Relaxed structures: Ti5Ga11

The amount of Cd in Ti5Ga11 was varied, by putting it in place of one Ga atom (site 7 of 7) in cells of 32 and 16 atoms. In each cell the atoms and the lattice relaxed.

Ti5Ga11 (P4mm), relaxed in r2SCAN+SOC:
{"group": "P4mm", "cell": {"a": 3.862, "c": 16.51}, "sites": [["Ga", "1a", 0, 0, 0.7346], ["Ga", "1b", 0.5, 0.5, 0.2425], ["Ga", "1b", 0.5, 0.5, 0.9918], ["Ga", "2c", 0, 0.5, 0.1181], ["Ga", "2c", 0, 0.5, 0.3677], ["Ga", "2c", 0, 0.5, 0.6092], ["Ga", "2c", 0, 0.5, 0.8646], ["Ti", "1a", 0, 0, 0.2401], ["Ti", "1a", 0, 0, 0.4808], ["Ti", "1a", 0, 0, 0], ["Ti", "1b", 0.5, 0.5, 0.4949], ["Ti", "1b", 0.5, 0.5, 0.7334]]}

Ti5Ga11 (P4mm), relaxed in HSEsol:
{"group": "P4mm", "cell": {"a": 3.827, "c": 16.381}, "sites": [["Ga", "1a", 0, 0, 0.7346], ["Ga", "1b", 0.5, 0.5, 0.2426], ["Ga", "1b", 0.5, 0.5, 0.9919], ["Ga", "2c", 0, 0.5, 0.118], ["Ga", "2c", 0, 0.5, 0.3678], ["Ga", "2c", 0, 0.5, 0.6091], ["Ga", "2c", 0, 0.5, 0.8646], ["Ti", "1a", 0, 0, 0.0001], ["Ti", "1a", 0, 0, 0.24], ["Ti", "1a", 0, 0, 0.4807], ["Ti", "1b", 0.5, 0.5, 0.495], ["Ti", "1b", 0.5, 0.5, 0.7334]]}

Cd substituting for Ga (site 7 of 7) in Ti5Ga11 (P4mm), 4.55% Cd, relaxed in r2SCAN:
32
Lattice="-3.8816 3.8849 0 -3.8816 -3.8849 0 3.8816 0 16.5347" pbc="T T T"
Ti -7.719 0 0.072
Ti -3.926 0 0.072
Ga -3.882 -1.942 1.966
Ga -5.822 0 1.984
Ga -1.941 0 1.959
Ga -3.882 1.942 1.966
Ga -1.941 -1.94 4.022
Ti -3.883 0 3.966
Ti 0.002 0 3.966
Ga -1.941 1.94 4.022
Ga -3.882 -1.942 6.077
Ga -5.822 0 6.076
Ga -1.941 0 6.078
Ga -3.882 1.942 6.077
Ti -3.885 0 7.953
Ti 0.003 0 7.953
Ti -1.941 -1.94 8.163
Ti -1.941 1.94 8.163
Ga -1.941 0 10.05
Ga 0 -1.942 10.058
Ga 1.941 0 10.059
Ga 0 1.942 10.058
Ti -1.941 -1.895 12.066
Ti -1.941 1.895 12.066
Ga -3.9 0 12.156
Ga 0.019 0 12.156
Ga 0 -1.942 14.29
Ga -1.941 0 14.293
Cd 1.941 0 14.31
Ga 0 1.942 14.29
Ga -1.941 -1.951 16.393
Ga -1.941 1.951 16.393

Cd substituting for Ga (site 7 of 7) in Ti5Ga11 (P4mm), 4.55% Cd, relaxed in PBEsol:
32
Lattice="-3.8581 3.8614 0 -3.8581 -3.8614 0 3.8581 0 16.449" pbc="T T T"
Ti -7.672 0 0.067
Ti -3.902 0 0.067
Ga -3.858 -1.931 1.958
Ga -5.787 0 1.975
Ga -1.929 0 1.95
Ga -3.858 1.931 1.958
Ga -1.929 -1.928 4.004
Ti -3.86 0 3.953
Ti 0.002 0 3.953
Ga -1.929 1.928 4.004
Ga -3.858 -1.931 6.049
Ga -5.787 0 6.048
Ga -3.858 1.931 6.049
Ga -1.929 0 6.051
Ti -3.862 0 7.915
Ti 0.004 0 7.915
Ti -1.929 -1.928 8.119
Ti -1.929 1.928 8.119
Ga 0 -1.931 10.003
Ga -1.929 0 9.995
Ga 1.929 0 10.004
Ga 0 1.931 10.003
Ti -1.929 -1.883 12.001
Ti -1.929 1.883 12.001
Ga -3.877 0 12.093
Ga 0.019 0 12.093
Ga 0 -1.931 14.214
Ga -1.929 0 14.217
Cd 1.929 0 14.233
Ga 0 1.931 14.214
Ga -1.929 -1.939 16.304
Ga -1.929 1.939 16.304

Cd substituting for Ga (site 7 of 7) in Ti5Ga11 (P4mm), 4.55% Cd, relaxed in r2SCAN+SOC:
32
Lattice="-3.881 3.8841 0 -3.881 -3.8841 0 3.881 0 16.5371" pbc="T T T"
Ti -7.718 0 0.073
Ti -3.925 0 0.073
Ga -3.881 -1.942 1.968
Ga -5.822 0 1.985
Ga -1.941 0 1.961
Ga -3.881 1.942 1.968
Ga -1.941 -1.939 4.022
Ti -3.883 0 3.968
Ti 0.002 0 3.968
Ga -1.941 1.939 4.022
Ga -3.881 -1.942 6.077
Ga -5.822 0 6.076
Ga -1.941 0 6.078
Ga -3.881 1.942 6.077
Ti -3.884 0 7.953
Ti 0.003 0 7.953
Ti -1.941 -1.94 8.164
Ti -1.941 1.94 8.164
Ga 0 -1.942 10.059
Ga -1.941 0 10.05
Ga 1.941 0 10.06
Ga 0 1.942 10.059
Ti -1.941 -1.893 12.067
Ti -1.941 1.893 12.067
Ga -3.901 0 12.158
Ga 0.02 0 12.158
Ga 0 -1.942 14.294
Ga -1.941 0 14.297
Cd 1.941 0 14.312
Ga 0 1.942 14.294
Ga -1.941 -1.951 16.396
Ga -1.941 1.951 16.396

Cd substituting for Ga (site 7 of 7) in Ti5Ga11 (P4mm), 4.55% Cd, relaxed in HSEsol:
32
Lattice="-3.8478 3.8506 0 -3.8478 -3.8506 0 3.8478 0 16.3907" pbc="T T T"
Ti -7.653 0 0.072
Ti -3.891 0 0.072
Ga -3.848 -1.925 1.944
Ga -1.924 0 1.938
Ga -3.848 1.925 1.944
Ga -5.772 0 1.961
Ti -3.85 0 3.929
Ti 0.002 0 3.929
Ga -1.924 -1.923 3.988
Ga -1.924 1.923 3.988
Ga -3.848 -1.925 6.028
Ga -5.772 0 6.028
Ga -1.924 0 6.03
Ga -3.848 1.925 6.028
Ti -3.851 0 7.886
Ti 0.003 0 7.886
Ti -1.924 -1.923 8.094
Ti -1.924 1.923 8.094
Ga 0 -1.925 9.972
Ga -1.924 0 9.965
Ga 1.924 0 9.973
Ga 0 1.925 9.972
Ti -1.924 -1.88 11.959
Ti -1.924 1.88 11.959
Ga -3.866 0 12.055
Ga 0.018 0 12.055
Ga 0 -1.925 14.163
Ga -1.924 0 14.166
Cd 1.924 0 14.186
Ga 0 1.925 14.163
Ga -1.924 -1.933 16.247
Ga -1.924 1.933 16.247

Cd substituting for Ga (site 7 of 7) in Ti5Ga11 (P4mm), 4.55% Cd, relaxed in HSE06:
32
Lattice="-3.8874 3.8904 0 -3.8874 -3.8904 0 3.8874 0 16.569" pbc="T T T"
Ti -7.732 0 0.079
Ti -3.93 0 0.079
Ga -3.887 -1.945 1.966
Ga -5.831 0 1.982
Ga -1.944 0 1.96
Ga -3.887 1.945 1.966
Ga -1.944 -1.942 4.034
Ti -3.889 0 3.97
Ti 0.002 0 3.97
Ga -1.944 1.942 4.034
Ga -3.887 -1.945 6.098
Ga -5.831 0 6.097
Ga -1.944 0 6.1
Ga -3.887 1.945 6.098
Ti -3.89 0 7.972
Ti 0.003 0 7.972
Ti -1.944 -1.943 8.182
Ti -1.944 1.943 8.182
Ga 0 -1.945 10.077
Ga -1.944 0 10.07
Ga 1.944 0 10.077
Ga 0 1.945 10.077
Ti -1.944 -1.898 12.084
Ti -1.944 1.898 12.084
Ga -3.906 0 12.181
Ga 0.019 0 12.181
Ga 0 -1.945 14.316
Ga -1.944 0 14.32
Cd 1.944 0 14.339
Ga 0 1.945 14.316
Ga -1.944 -1.952 16.426
Ga -1.944 1.952 16.426

Cd substituting for Ga (site 7 of 7) in Ti5Ga11 (P4mm), 9.09% Cd, relaxed in r2SCAN:
16
Lattice="3.9023 0 0 0 3.9067 0 0 0 16.5771" pbc="T T T"
Ti 0 0 0.15
Ga 1.951 0 2.01
Ga 0 1.953 2.003
Ti 0 0 3.992
Ga 1.951 1.953 4.046
Ga 1.951 0 6.092
Ga 0 1.953 6.092
Ti 0 0 7.94
Ti 1.951 1.953 8.192
Ga 1.951 0 10.044
Ga 0 1.953 10.049
Ti 1.951 1.953 12.009
Ga 0 0 12.185
Cd 1.951 0 14.345
Ga 0 1.953 14.326
Ga 1.951 1.953 16.447

Cd substituting for Ga (site 7 of 7) in Ti5Ga11 (P4mm), 9.09% Cd, relaxed in PBEsol:
16
Lattice="3.8766 0 0 0 3.8807 0 0 0 16.493" pbc="T T T"
Ti 0 0 0.139
Ga 1.938 0 1.997
Ga 0 1.94 1.991
Ti 0 0 3.978
Ga 1.938 1.94 4.025
Ga 1.938 0 6.065
Ga 0 1.94 6.065
Ti 0 0 7.906
Ti 1.938 1.94 8.149
Ga 1.938 0 9.996
Ga 0 1.94 9.999
Ti 1.938 1.94 11.95
Ga 0 0 12.126
Ga 0 1.94 14.247
Cd 1.938 0 14.269
Ga 1.938 1.94 16.358

Cd substituting for Ga (site 7 of 7) in Ti5Ga11 (P4mm), 9.09% Cd, relaxed in r2SCAN+SOC:
16
Lattice="3.9016 0 0 0 3.9062 0 0 0 16.5792" pbc="T T T"
Ti 0 0 0.15
Ga 1.951 0 2.011
Ga 0 1.953 2.003
Ti 0 0 3.993
Ga 1.951 1.953 4.046
Ga 1.951 0 6.093
Ga 0 1.953 6.092
Ti 0 0 7.941
Ti 1.951 1.953 8.192
Ga 1.951 0 10.046
Ga 0 1.953 10.051
Ti 1.951 1.953 12.011
Ga 0 0 12.187
Cd 1.951 0 14.347
Ga 0 1.953 14.327
Ga 1.951 1.953 16.449

Cd substituting for Ga (site 7 of 7) in Ti5Ga11 (P4mm), 9.09% Cd, relaxed in HSEsol:
16
Lattice="3.8684 0 0 0 3.8729 0 0 0 16.4255" pbc="T T T"
Ti 0 0 0.15
Ga 1.934 0 1.986
Ga 0 1.936 1.979
Ti 0 0 3.949
Ga 1.934 1.936 4.011
Ga 1.934 0 6.039
Ga 0 1.936 6.039
Ti 0 0 7.869
Ti 1.934 1.936 8.118
Ga 1.934 0 9.954
Ga 0 1.936 9.958
Ti 1.934 1.936 11.901
Ga 0 0 12.077
Cd 1.934 0 14.217
Ga 0 1.936 14.194
Ga 1.934 1.936 16.293

Cd substituting for Ga (site 7 of 7) in Ti5Ga11 (P4mm), 9.09% Cd, relaxed in HSE06:
16
Lattice="3.9094 0 0 0 3.9134 0 0 0 16.6024" pbc="T T T"
Ti 0 0 0.16
Ga 1.955 0 2.011
Ga 0 1.957 2.003
Ti 0 0 3.991
Ga 1.955 1.957 4.057
Ga 1.955 0 6.108
Ga 0 1.957 6.108
Ti 0 0 7.952
Ti 1.955 1.957 8.204
Ga 1.955 0 10.056
Ga 0 1.957 10.06
Ti 1.955 1.957 12.023
Ga 0 0 12.2
Ga 0 1.957 14.345
Cd 1.955 0 14.369
Ga 1.955 1.957 16.473
